Relaxed crystal structures

KTa3Te3 (P63/m), relaxed in r2SCAN+rVV10:
{"group": "P6_3/m", "cell": {"a": 9.721, "c": 4.764}, "sites": [["K", "2c", "1/3", "2/3", 0.25], ["Ta", "6h", 0.0379, 0.1842, 0.25], ["Te", "6h", 0.3759, 0.301, 0.25]]}

CsFe3Te3 (P-3), relaxed in r2SCAN+rVV10:
{"group": "P-3", "cell": {"a": 10.114, "c": 4.381}, "sites": [["Cs", "2d", "1/3", "2/3", 0.2205], ["Fe", "6g", 0.0211, 0.1683, 0.2157], ["Te", "6g", 0.0424, 0.3327, 0.7257]]}

KW3Te3 (P63/m), relaxed in r2SCAN+rVV10:
{"group": "P6_3/m", "cell": {"a": 9.715, "c": 4.553}, "sites": [["K", "2c", "1/3", "2/3", 0.25], ["W", "6h", 0.0296, 0.1701, 0.25], ["Te", "6h", 0.3675, 0.3048, 0.25]]}

NaW3Te3 (P63/m), relaxed in r2SCAN+rVV10:
{"group": "P6_3/m", "cell": {"a": 9.352, "c": 4.551}, "sites": [["Na", "2c", "1/3", "2/3", 0.25], ["W", "6h", 0.0423, 0.1806, 0.25], ["Te", "6h", 0.3888, 0.3015, 0.25]]}

CsTi3Te3 (P63/m), relaxed in r2SCAN+rVV10:
{"group": "P6_3/m", "cell": {"a": 10.187, "c": 4.805}, "sites": [["Cs", "2c", "1/3", "2/3", 0.25], ["Ti", "6h", 0.0268, 0.1778, 0.25], ["Te", "6h", 0.3452, 0.2925, 0.25]]}

LiW3Te3 (P63/m), relaxed in r2SCAN+rVV10:
{"group": "P6_3/m", "cell": {"a": 9.159, "c": 4.541}, "sites": [["Li", "2c", "1/3", "2/3", 0.25], ["W", "6h", 0.0502, 0.1865, 0.25], ["Te", "6h", 0.4009, 0.2983, 0.25]]}

NaW3Te3 (C2/m), relaxed in r2SCAN+rVV10:
{"group": "C2/m", "cell": {"a": 18.7, "b": 4.548, "c": 9.402, "beta": 113.32}, "sites": [["Na", "4i", 0.1159, 0, 0.3818], ["W", "4i", 0.3351, 0, 0.1161], ["W", "4i", 0.1841, 0, 0.0581], ["W", "4i", 0.2307, 0, 0.8257], ["Te", "4i", 0.3925, 0, 0.8765], ["Te", "4i", 0.2914, 0, 0.3761], ["Te", "4i", 0.0673, 0, 0.7487]]}

NaW3Te3 (C2/m), relaxed in r2SCAN+rVV10:
{"group": "C2/m", "cell": {"a": 19.702, "b": 4.539, "c": 9.741, "beta": 120.14}, "sites": [["Na", "2b", 0, 0.5, 0], ["Na", "2c", 0, 0, 0.5], ["W", "4i", 0.3386, 0, 0.0673], ["W", "4i", 0.2164, 0, 0.1125], ["W", "4i", 0.1946, 0, 0.8206], ["Te", "4i", 0.3194, 0, 0.7522], ["Te", "4i", 0.3672, 0, 0.3902], ["Te", "4i", 0.0561, 0, 0.8525]]}
